Relaxed structures from a DFT study of these cases:
- Fe on Ga's site with added H near the interface of amorphous Al2O3 on amorphous InGaZnO4
- Fe on Ga's site near the interface of amorphous Al2O3 on amorphous InGaZnO4

They can include metastable forms and reference structures, such as a clean host or a free molecule. Learned potentials proposed many of the starting structures, and made any amorphous part.

A periodic cell (Al52FeGa19HIn20O158Zn20, charge +1, net moment 3 μB), relaxed in r2SCAN:
271
Lattice="11 0 0 0 11 0 0 0 25.6374" pbc="T T T"
O 7.576 9.495 0.22
O 0.285 9.932 0.24
Ga 8.307 3.764 0.309
In 2.579 3.959 0.492
Zn 6.961 0.268 0.697
Zn 3.558 0.555 0.68
O 5.713 7.197 0.664
In 9.415 9.111 1.04
Ga 5.696 5.308 1.068
O 8.975 5.338 1.101
In 3.582 7.524 1.075
O 1.398 7.737 1.138
O 5.85 3.24 1.173
In 10.953 6.16 1.166
O 3.842 5.394 1.323
O 9.087 2.672 1.607
Zn 10.99 2.909 1.638
O 3.338 9.84 1.609
O 0.411 0.986 1.746
O 3.091 2.214 1.651
Zn 1.462 9.661 1.844
O 0.929 4.487 2.18
O 5.821 0.31 2.365
O 8.775 10.636 2.444
O 9.632 7.568 2.522
Ga 5.776 2.143 2.578
O 6.384 5.562 2.864
Zn 8.441 5.84 2.947
Ga 10.347 0.331 3.08
O 4.274 7.718 3.086
Ga 2.824 2.04 3.442
Zn 8.833 2.906 3.494
O 0.379 9.754 3.491
In 4.247 9.901 3.505
O 1.022 6.728 3.706
O 7.138 2.135 3.837
O 4.575 2.713 3.899
Zn 4.954 4.722 3.95
Ga 1.313 4.889 3.973
Ga 10.715 8.005 3.96
In 7.342 10.949 4.109
O 2.897 0.391 4.206
O 9.356 4.565 4.264
Zn 2.843 7.136 4.251
In 6.011 7.34 4.263
O 1.615 3.028 4.365
O 10.089 1.495 4.491
O 6.004 9.404 4.469
O 3.18 5.21 4.572
O 7.912 6.913 4.957
Zn 1.562 10.209 5.037
O 2.908 8.843 5.121
O 8.741 10.095 5.442
Ga 5.7 2.461 5.501
O 6.139 4.279 5.541
Zn 0.093 2.979 5.636
O 10.625 8.151 5.76
O 6.542 0.915 5.931
O 0.823 4.928 5.915
In 8.254 5.02 5.943
O 5.028 6.843 6.093
In 2.774 4.081 6.384
In 9.74 0.561 6.468
In 8.62 8.273 6.534
O 4.138 2.39 6.611
Zn 0.241 6.562 6.731
O 0.793 10.769 6.734
In 3.835 8.296 6.912
Zn 2.747 0.945 7.046
O 9.719 2.647 7.061
O 1.498 2.536 7.154
Zn 5.616 5.386 7.306
O 4.096 10.406 7.287
O 9.338 6.354 7.364
O 1.685 7.692 7.645
In 6.3 10.846 7.648
O 7.434 4.407 7.779
O 7.017 8.847 7.767
Ga 0.795 9.324 7.909
O 8.382 0.468 8.111
O 3.952 4.548 8.087
In 8.068 2.592 8.551
Ga 4.347 2.718 8.592
O 10.055 9.133 8.573
O 6.031 1.931 8.683
In 0.203 3.022 8.715
Zn 8.458 5.567 8.982
O 4.152 8.32 9.002
O 3.281 1.162 9.086
O 5.918 6.107 9.172
Ga 3.82 10.205 9.198
O 1.904 9.768 9.388
O 10.918 1.142 9.554
Zn 2.203 7.531 9.604
In 6.248 8.149 9.598
O 9.554 4.005 9.713
O 5.652 10.386 9.765
In 9.33 10.932 9.916
Ga 9.842 7.982 10.044
Zn 1.638 0.562 10.11
O 1.504 3.983 10.057
Ga 4.565 5.326 10.141
O 8.218 7.105 10.193
O 0.277 6.909 10.252
O 4.369 3.463 10.417
Zn 6.042 1.233 10.53
O 8.028 1.528 10.526
O 3.188 6.404 10.743
Ga 2.71 3.164 11.222
In 0.148 5.125 11.226
O 9.689 9.396 11.26
O 2.13 1.492 11.689
O 3.447 9.316 11.797
In 9.036 2.636 11.912
O 5.431 5.981 11.886
Zn 7.493 6.294 11.94
Fe 4.321 7.531 11.877
O 5.956 8.499 11.96
O 5.248 1.192 12.239
O 10.839 3.446 12.334
O 8.223 4.584 12.395
Zn 5.027 10.303 12.43
O 2.915 4.198 12.749
O 10.098 0.904 12.809
Ga 0.925 1.19 13.038
H 2.166 4.792 12.962
Ga 9.812 8.944 13.054
O 8.332 7.731 13.189
O 0.566 8.23 13.3
Ga 2.333 9.047 13.278
Zn 4.508 5.07 13.399
O 0.608 5.495 13.419
O 3.352 7.313 13.465
Ga 5.93 2.045 13.671
O 7.814 2.172 13.735
Ga 6.725 8.424 13.768
O 5.927 3.855 13.921
O 1.577 10.687 13.871
Al 7.77 4.1 14.048
Al 0.067 3.934 14.115
O 6.286 10.183 14.072
O 1.006 2.447 14.326
Al 0.678 6.882 14.463
O 9.514 9.867 14.594
In 9.329 0.986 14.832
O 9.426 3.81 14.857
O 7.475 5.587 15.038
O 3.157 9.2 15.066
O 5.799 7.61 15.239
O 4.182 5.689 15.342
Al 3.67 7.486 15.302
O 5.352 1.462 15.363
O 10.259 7.152 15.475
O 1.986 6.708 15.591
Al 1.99 10.398 15.63
Al 6.191 10.923 15.672
O 3.1 3.385 15.831
Al 5.861 5.724 15.878
O 0.694 4.258 15.972
Al 8.716 6.441 16.007
Al 9.918 8.881 16.01
Al 1.442 2.497 16.07
Al 2.483 5.032 16.062
O 7.833 0.297 16.226
O 2.263 0.966 16.295
Al 4.622 2.756 16.421
O 8.289 8.177 16.387
O 0.514 9.615 16.361
O 10.542 1.861 16.457
Al 9.798 3.539 16.678
O 5.779 4.095 16.762
O 5.567 9.728 16.797
Al 6.604 8.224 16.941
O 8.086 2.789 17.248
O 8.941 5.129 17.193
O 3.939 7.639 17.266
O 6.651 6.393 17.403
Al 7.298 4.308 17.642
O 2.762 10.139 17.684
Al 7.913 1.132 17.79
O 2.511 5.212 17.828
Al 4.219 9.276 17.842
O 4.314 1.92 17.926
O 1.556 2.58 18.034
Al 2.652 1.029 18.138
Al 1.012 9.567 18.088
Al 2.756 6.858 18.353
O 10.34 3.503 18.487
O 6.497 0.524 18.649
Al 10.91 1.779 18.645
O 1.397 7.926 18.562
O 10.23 9.086 18.589
Al 1.178 4.295 18.661
O 6.804 8.512 18.718
O 0.906 0.205 18.815
O 9.349 0.798 18.753
O 0.137 5.734 18.902
Al 9.478 5.037 19.233
Al 7.233 6.791 19.162
O 7.496 4.723 19.346
O 8.968 6.821 19.349
Al 10.719 7.43 19.293
Al 5.127 1.502 19.478
O 4.578 9.322 19.628
Al 9.495 10.289 19.667
Al 6.402 9.963 19.802
O 3.351 0.873 19.885
O 3.489 6.721 19.952
O 1.91 4.235 20.349
O 0.475 1.92 20.437
O 5.976 6.385 20.354
O 6 2.794 20.457
O 8.009 10.191 20.527
Al 1 0.201 20.716
Al 6.172 4.618 20.795
Al 4.869 7.755 20.753
O 2.081 9.751 20.845
O 5.578 0.341 20.883
O 9.798 4.693 20.957
O 0.127 7.47 21.019
Al 3.775 10.456 20.953
Al 2.974 5.469 21.076
O 10.467 10.379 21.088
Al 1.32 2.993 21.486
O 6.226 8.773 21.462
O 4.404 4.573 21.645
Al 6.61 1.652 21.825
Al 0.08 5.778 21.832
Al 1.679 8.175 21.783
O 3.634 8.252 22.007
O 1.852 6.282 22.168
Al 7.607 9.619 22.151
O 8.276 2.341 22.254
O 7.204 4.857 22.306
Al 8.881 4.189 22.397
O 1.021 0.483 22.53
O 2.718 2.455 22.499
O 0.473 3.982 22.647
O 3.883 10.929 22.766
Al 4.162 3.371 22.924
Al 10.627 10.254 22.875
O 6.998 0.105 23.018
O 9.08 9.085 22.998
O 5.625 2.395 23.134
O 9.805 5.939 23.103
Al 2.49 0.857 23.311
O 0.786 8.872 23.28
O 5.04 6.446 23.608
Al 4.159 7.916 23.639
Al 6.595 5.767 23.71
Al 9.295 7.467 23.767
Al 5.362 10.835 23.756
Al 8.714 1.726 23.877
O 10.017 0.545 24.189
O 9.327 3.547 24.207
O 7.595 7.173 24.197
Al 0.111 3.954 24.336
O 5.372 9.128 24.255
O 4.072 3.484 24.69
O 2.841 8.059 24.77
O 2.158 0.549 24.971
Al 5.724 2.649 25.025
Al 1.057 8.41 25.017
O 6.707 4.617 25.098
O 5.209 0.817 25.243
O 7.514 1.962 25.187
O 1.005 5.171 25.219
O 10.281 7.678 25.232
Al 6.569 8.228 25.206
O 0.601 2.597 25.352
Al 0.453 0.764 25.506

A periodic cell (Al52FeGa19HIn20O158Zn20, charge +2, net moment 4 μB), relaxed in r2SCAN:
271
Lattice="11 0 0 0 11 0 0 0 25.6374" pbc="T T T"
O 7.571 9.497 0.224
O 0.278 9.934 0.24
Ga 8.307 3.761 0.301
In 2.583 3.96 0.493
Zn 6.957 0.27 0.7
Zn 3.553 0.554 0.676
O 5.71 7.2 0.662
In 9.41 9.114 1.034
Ga 5.698 5.312 1.061
O 8.982 5.33 1.098
In 3.585 7.528 1.075
O 1.4 7.739 1.139
O 5.849 3.244 1.172
In 10.954 6.162 1.152
O 3.845 5.395 1.337
O 9.084 2.666 1.604
Zn 10.985 2.914 1.626
O 3.326 9.86 1.639
O 0.415 0.991 1.746
O 3.098 2.21 1.662
Zn 1.451 9.662 1.84
O 0.928 4.487 2.175
O 5.816 0.313 2.381
O 8.764 10.643 2.445
O 9.62 7.573 2.52
Ga 5.757 2.148 2.573
O 6.392 5.574 2.86
Zn 8.444 5.844 2.933
Ga 10.336 0.345 3.069
O 4.283 7.735 3.087
Ga 2.821 2.039 3.449
Zn 8.816 2.918 3.479
O 0.363 9.764 3.486
In 4.239 9.918 3.527
O 1.009 6.739 3.699
O 7.121 2.153 3.838
O 4.569 2.73 3.906
Zn 4.954 4.737 3.928
Ga 1.306 4.906 3.958
Ga 10.701 8.014 3.954
In 7.335 10.955 4.103
Zn 2.832 7.151 4.215
O 2.902 0.42 4.287
O 9.372 4.562 4.261
In 6.02 7.353 4.256
O 1.63 3.05 4.378
O 10.087 1.508 4.488
O 5.994 9.416 4.499
O 3.183 5.233 4.56
O 7.921 6.923 4.957
Zn 1.532 10.198 5.029
O 2.888 8.843 5.114
O 8.73 10.108 5.449
Ga 5.729 2.482 5.479
O 6.155 4.301 5.535
Zn 0.067 3.01 5.609
O 10.636 8.174 5.759
O 6.559 0.937 5.936
O 0.819 4.945 5.908
In 8.277 5.032 5.936
O 5.056 6.861 6.106
In 2.764 4.069 6.325
In 9.738 0.581 6.455
In 8.626 8.281 6.525
O 4.158 2.425 6.612
Zn 0.257 6.582 6.723
O 0.791 10.782 6.738
Zn 2.758 0.949 6.948
In 3.821 8.293 6.893
O 1.505 2.541 7.133
O 9.714 2.674 7.059
O 4.11 10.414 7.237
Zn 5.669 5.407 7.279
O 9.355 6.37 7.357
In 6.325 10.839 7.628
O 1.685 7.702 7.665
O 7.44 4.441 7.787
O 7.039 8.847 7.787
Ga 0.793 9.334 7.902
O 8.39 0.486 8.105
O 3.941 4.584 8.051
In 8.071 2.612 8.548
Ga 4.341 2.686 8.568
O 10.065 9.145 8.592
O 6.037 1.949 8.686
In 0.216 3.048 8.689
O 3.269 1.156 9.044
Zn 8.49 5.59 8.974
O 4.144 8.34 8.982
Ga 3.826 10.236 9.129
O 5.878 6.099 9.241
O 1.913 9.776 9.4
O 10.914 1.183 9.562
In 6.234 8.147 9.593
O 9.59 4.053 9.703
Zn 2.178 7.629 9.661
O 5.639 10.403 9.745
Ga 4.34 5.307 9.826
In 9.346 10.937 9.898
O 1.506 4.033 10.046
Zn 1.635 0.59 10.079
Ga 9.848 7.993 10.062
O 8.226 7.1 10.205
O 0.295 6.934 10.299
O 4.309 3.5 10.37
Zn 6.064 1.232 10.517
O 8.043 1.54 10.515
O 3.265 6.471 10.745
Ga 2.675 3.177 11.221
In 0.068 5.106 11.207
O 9.69 9.414 11.269
O 2.139 1.491 11.679
In 9.048 2.586 11.945
O 5.949 8.531 11.899
O 3.465 9.201 11.861
Zn 7.558 6.294 11.971
Fe 4.349 7.494 11.989
O 5.247 1.188 12.22
O 5.483 6.138 12.229
O 10.852 3.413 12.325
O 8.239 4.563 12.396
Zn 5.047 10.307 12.398
O 2.884 4.233 12.73
O 10.115 0.866 12.828
H 2.138 4.834 12.94
Ga 0.939 1.187 13.039
Ga 9.813 8.982 13.067
O 8.333 7.754 13.184
O 0.558 8.225 13.321
Ga 2.291 9.044 13.316
O 0.555 5.498 13.407
Zn 4.486 4.964 13.473
O 3.352 7.254 13.469
Ga 5.947 2.001 13.674
O 7.825 2.138 13.736
Ga 6.731 8.41 13.785
O 5.944 3.809 13.918
O 1.608 10.697 13.883
Al 0.069 3.922 14.112
Al 7.778 4.084 14.053
O 6.271 10.166 14.063
O 1.02 2.444 14.323
Al 0.641 6.863 14.479
O 9.519 9.859 14.627
In 9.344 0.972 14.859
O 9.428 3.779 14.855
O 7.479 5.583 15.027
O 3.156 9.165 15.049
O 5.785 7.603 15.238
Al 3.686 7.467 15.344
O 5.348 1.44 15.36
O 4.189 5.676 15.37
O 10.251 7.144 15.514
O 1.991 6.691 15.557
Al 2.02 10.389 15.659
Al 6.188 10.905 15.675
O 3.11 3.381 15.819
Al 5.875 5.713 15.885
O 0.698 4.254 15.96
Al 8.698 6.437 16.032
Al 1.449 2.492 16.07
Al 2.478 5.021 16.068
Al 9.919 8.877 16.056
O 7.828 0.279 16.229
O 2.284 0.969 16.293
Al 4.626 2.743 16.421
O 8.272 8.179 16.38
O 0.532 9.606 16.355
O 10.557 1.852 16.459
Al 9.799 3.525 16.682
O 5.794 4.078 16.753
O 5.556 9.713 16.795
Al 6.599 8.22 16.954
O 8.093 2.762 17.249
O 8.932 5.106 17.191
O 3.932 7.631 17.273
O 6.657 6.392 17.397
Al 7.302 4.273 17.653
O 2.767 10.127 17.654
Al 7.909 1.109 17.797
O 2.505 5.208 17.828
O 4.319 1.917 17.928
Al 4.221 9.267 17.859
O 1.561 2.577 18.029
Al 2.657 1.03 18.141
Al 1.018 9.559 18.084
Al 2.753 6.848 18.371
O 10.341 3.492 18.486
Al 10.912 1.768 18.644
O 1.397 7.921 18.564
O 10.22 9.074 18.551
O 6.491 0.506 18.651
O 9.354 0.78 18.745
Al 1.177 4.286 18.668
O 6.797 8.502 18.724
O 0.917 0.197 18.807
O 0.134 5.726 18.892
Al 9.477 5.028 19.234
Al 7.231 6.778 19.166
O 7.494 4.715 19.347
O 8.967 6.814 19.335
Al 10.717 7.419 19.286
Al 5.128 1.492 19.484
O 4.574 9.311 19.634
Al 9.494 10.271 19.659
Al 6.401 9.953 19.814
O 3.356 0.858 19.88
O 3.489 6.711 19.963
O 0.479 1.91 20.43
O 1.908 4.229 20.352
O 5.974 6.375 20.356
O 6 2.786 20.457
O 8.012 10.181 20.527
Al 1.002 0.191 20.712
Al 6.168 4.609 20.802
Al 4.871 7.745 20.765
O 2.081 9.743 20.839
O 5.579 0.333 20.888
O 9.796 4.691 20.956
O 0.126 7.463 21.011
Al 3.775 10.445 20.961
Al 2.971 5.46 21.088
O 10.473 10.359 21.075
Al 1.315 2.985 21.488
O 6.228 8.767 21.464
O 4.403 4.564 21.65
Al 6.612 1.647 21.827
Al 0.078 5.774 21.833
Al 1.677 8.17 21.781
O 3.633 8.255 22.009
O 1.849 6.28 22.172
Al 7.608 9.615 22.155
O 8.275 2.339 22.253
O 7.203 4.853 22.308
Al 8.88 4.185 22.398
O 1.017 0.477 22.524
O 2.714 2.448 22.5
O 0.469 3.977 22.644
O 3.881 10.926 22.77
Al 4.158 3.361 22.927
Al 10.625 10.248 22.869
O 7.003 0.104 23.021
O 9.083 9.082 22.998
O 5.621 2.385 23.137
O 9.805 5.935 23.104
Al 2.484 0.851 23.31
O 0.786 8.867 23.277
O 5.04 6.451 23.603
Al 4.159 7.922 23.641
Al 6.594 5.769 23.707
Al 9.296 7.464 23.766
Al 5.363 10.84 23.757
Al 8.711 1.72 23.875
O 10.017 0.542 24.186
O 9.327 3.543 24.207
O 7.595 7.174 24.198
Al 0.112 3.953 24.334
O 5.373 9.132 24.255
O 4.072 3.481 24.693
O 2.844 8.07 24.776
O 2.154 0.543 24.971
Al 5.724 2.647 25.026
Al 1.057 8.412 25.015
O 6.706 4.62 25.098
O 7.512 1.963 25.187
O 1.01 5.168 25.215
O 10.282 7.677 25.232
Al 6.569 8.23 25.203
O 5.209 0.816 25.251
O 0.604 2.597 25.351
Al 0.449 0.764 25.501

A periodic cell (Al52FeGa19HIn20O158Zn20), relaxed in r2SCAN:
271
Lattice="11 0 0 0 11 0 0 0 25.6374" pbc="T T T"
O 7.588 9.483 0.233
O 0.28 9.915 0.244
Ga 8.29 3.731 0.315
In 2.574 3.944 0.505
O 5.713 7.181 0.64
Zn 6.903 0.238 0.661
Zn 3.562 0.531 0.682
Ga 5.699 5.298 1.077
O 8.982 5.309 1.064
In 10.959 6.135 1.141
In 3.59 7.521 1.08
O 1.4 7.714 1.114
In 9.421 9.091 1.081
O 5.867 3.222 1.174
O 3.845 5.39 1.31
O 3.086 2.19 1.639
O 9.064 2.648 1.621
Zn 10.968 2.88 1.647
O 3.352 9.802 1.597
O 0.4 0.96 1.756
Zn 1.479 9.633 1.84
O 0.931 4.457 2.157
O 5.778 0.28 2.297
O 9.668 7.507 2.519
Ga 5.816 2.092 2.566
O 8.837 10.544 2.563
O 6.424 5.555 2.856
Zn 8.47 5.769 2.927
Ga 10.412 0.29 3.146
O 4.361 7.715 3.081
Ga 2.871 2.003 3.44
Zn 8.867 2.829 3.538
O 0.439 9.701 3.502
In 4.327 9.895 3.479
O 1.115 6.709 3.663
O 7.167 2.034 3.829
O 4.622 2.675 3.88
Ga 1.361 4.866 3.942
Ga 10.771 7.937 3.948
Zn 5.029 4.691 3.982
O 2.93 0.347 4.196
O 9.35 4.529 4.245
O 1.652 2.999 4.34
Zn 2.934 7.108 4.257
In 6.102 7.342 4.285
In 7.491 10.918 4.261
O 10.11 1.44 4.544
O 3.233 5.177 4.533
O 6.091 9.414 4.459
O 7.981 6.924 5.03
Zn 1.621 10.112 5.049
O 3.022 8.811 5.131
Ga 5.755 2.405 5.492
O 6.21 4.213 5.525
Zn 0.103 2.918 5.618
O 10.711 8.098 5.737
O 8.834 10.116 5.686
O 0.846 4.897 5.856
O 6.673 0.928 6.018
In 8.295 5.004 5.96
O 5.109 6.795 6.098
In 2.786 4.028 6.323
O 4.149 2.326 6.533
Zn 0.329 6.528 6.715
In 8.757 8.239 6.666
In 9.884 0.515 6.776
O 0.959 10.699 6.791
In 3.972 8.282 6.919
Zn 2.768 0.917 6.972
O 1.485 2.519 7.131
O 9.715 2.637 7.057
O 4.244 10.388 7.268
Zn 5.647 5.363 7.366
O 9.454 6.269 7.385
O 1.821 7.645 7.618
In 6.45 10.835 7.738
O 7.435 4.459 7.803
O 7.036 8.799 7.816
O 3.96 4.509 7.994
Ga 0.914 9.253 7.983
O 8.448 0.413 8.377
In 8.065 2.579 8.523
Ga 4.371 2.729 8.496
O 10.183 8.931 8.512
O 6.042 1.91 8.619
In 0.243 3.112 8.738
O 3.318 1.186 9.012
Zn 8.555 5.544 9.016
O 4.189 8.317 9.053
Ga 3.908 10.258 9.122
O 10.892 1.097 9.317
O 5.885 6.079 9.269
Zn 2.311 7.329 9.498
O 2.02 9.805 9.457
O 9.464 3.862 9.643
In 6.297 8.11 9.638
Zn 1.62 0.683 9.916
O 5.622 10.443 9.921
O 1.677 3.867 10.027
Ga 9.995 7.918 10.08
O 8.309 7.083 10.217
In 9.367 0.184 10.388
O 4.526 3.385 10.383
Ga 4.689 5.267 10.383
O 0.481 6.903 10.368
Zn 5.981 1.478 10.552
O 7.933 1.73 10.642
O 3.139 6.271 10.836
H 2.699 9.485 11.034
Ga 2.867 2.995 11.222
O 9.747 9.35 11.28
O 2.162 1.35 11.621
In 1.21 5.315 11.636
In 9.176 3.025 11.679
O 3.29 9.313 11.804
Fe 4.294 7.511 11.891
O 5.441 5.96 12.028
Zn 7.523 6.347 11.976
O 5.861 8.518 12.032
Zn 5.186 10.347 12.196
O 5.152 1.24 12.259
O 0.008 3.586 12.288
O 10.078 0.97 12.436
O 8.135 4.627 12.447
O 2.804 4.146 12.63
Ga 0.881 1.194 12.916
Ga 9.765 8.932 13.083
O 8.275 7.773 13.241
Zn 4.345 4.934 13.392
O 3.267 7.336 13.41
O 0.484 8.223 13.429
Ga 2.227 9.002 13.359
O 0.452 5.582 13.625
Ga 5.919 2.028 13.694
O 7.786 2.173 13.731
Ga 6.654 8.441 13.806
O 1.503 10.696 13.833
O 5.871 3.84 14.002
Al 0.041 3.936 14.087
Al 7.731 4.066 14.067
O 6.278 10.211 14.068
O 0.754 2.3 14.354
O 9.512 9.988 14.56
Al 0.564 6.929 14.658
In 9.315 1.107 14.763
O 9.397 3.737 14.861
O 7.459 5.583 15.048
O 3.076 9.195 15.09
O 5.699 7.597 15.232
O 4.117 5.675 15.319
Al 3.643 7.479 15.282
O 5.331 1.456 15.387
Al 1.912 10.432 15.59
O 1.964 6.739 15.659
O 10.17 7.245 15.663
Al 6.195 10.932 15.673
O 3.045 3.359 15.782
Al 5.816 5.681 15.815
O 0.667 4.224 15.97
Al 2.442 5.017 16.036
Al 9.802 9.008 16.044
Al 1.373 2.474 16.067
Al 8.594 6.51 16.096
O 7.841 0.313 16.22
O 2.235 0.968 16.288
O 8.146 8.291 16.324
Al 4.576 2.754 16.404
O 0.45 9.677 16.354
O 10.503 1.855 16.54
Al 9.768 3.546 16.685
O 5.718 4.107 16.781
O 5.507 9.753 16.785
Al 6.486 8.226 16.931
O 8.916 5.131 17.197
O 8.045 2.803 17.258
O 6.674 6.394 17.35
O 3.943 7.647 17.276
Al 7.256 4.32 17.633
O 2.72 10.157 17.708
Al 7.887 1.14 17.782
O 2.488 5.199 17.811
Al 4.171 9.296 17.842
O 4.275 1.934 17.922
O 1.532 2.578 18.035
Al 2.62 1.039 18.137
Al 0.977 9.584 18.066
Al 2.719 6.858 18.319
O 10.316 3.518 18.495
O 1.362 7.939 18.527
O 6.464 0.523 18.636
Al 10.867 1.781 18.617
O 10.18 9.1 18.554
Al 1.152 4.292 18.653
O 6.727 8.496 18.707
O 0.856 0.207 18.818
O 9.3 0.815 18.777
O 0.12 5.743 18.892
Al 9.454 5.049 19.209
Al 7.198 6.789 19.15
O 7.457 4.749 19.335
O 8.938 6.838 19.307
Al 10.694 7.44 19.262
Al 5.101 1.512 19.466
O 4.538 9.337 19.628
Al 9.469 10.297 19.66
Al 6.365 9.965 19.79
O 3.321 0.888 19.885
O 3.443 6.727 19.931
O 1.883 4.232 20.341
O 5.935 6.388 20.34
O 0.442 1.922 20.43
O 5.982 2.801 20.442
O 7.979 10.16 20.506
Al 0.964 0.205 20.71
Al 4.83 7.76 20.737
Al 6.144 4.623 20.79
O 2.051 9.756 20.839
O 5.554 0.351 20.872
O 9.761 4.715 20.939
Al 3.741 10.47 20.941
O 0.101 7.482 20.992
Al 2.943 5.472 21.06
O 10.435 10.377 21.086
Al 1.293 2.99 21.478
O 6.187 8.774 21.456
O 4.372 4.572 21.632
Al 6.592 1.658 21.812
Al 0.046 5.787 21.811
Al 1.653 8.176 21.771
O 3.602 8.239 22.002
Al 7.581 9.608 22.136
O 8.261 2.338 22.242
O 1.815 6.279 22.151
O 7.186 4.857 22.296
Al 8.868 4.191 22.39
O 0.998 0.481 22.525
O 2.69 2.459 22.503
O 0.427 3.971 22.631
O 3.856 10.926 22.752
Al 4.138 3.375 22.921
Al 10.603 10.249 22.874
O 6.977 0.101 22.995
O 9.054 9.078 22.988
O 5.608 2.406 23.117
O 9.783 5.944 23.089
Al 2.465 0.855 23.311
O 0.764 8.864 23.272
O 5.025 6.437 23.583
Al 4.151 7.909 23.63
Al 6.579 5.76 23.709
Al 5.342 10.827 23.729
Al 9.28 7.466 23.768
Al 8.706 1.722 23.866
O 9.998 0.529 24.184
O 9.311 3.536 24.197
O 7.581 7.166 24.191
O 5.372 9.123 24.244
Al 0.099 3.927 24.33
O 4.059 3.48 24.687
O 2.838 8.059 24.76
O 2.147 0.533 24.971
Al 5.715 2.652 25.016
Al 1.051 8.401 25.011
O 6.689 4.6 25.087
O 5.188 0.816 25.205
O 7.5 1.947 25.171
O 1.007 5.143 25.195
O 10.269 7.671 25.229
Al 6.571 8.227 25.204
O 0.571 2.571 25.351
Al 0.443 0.742 25.518
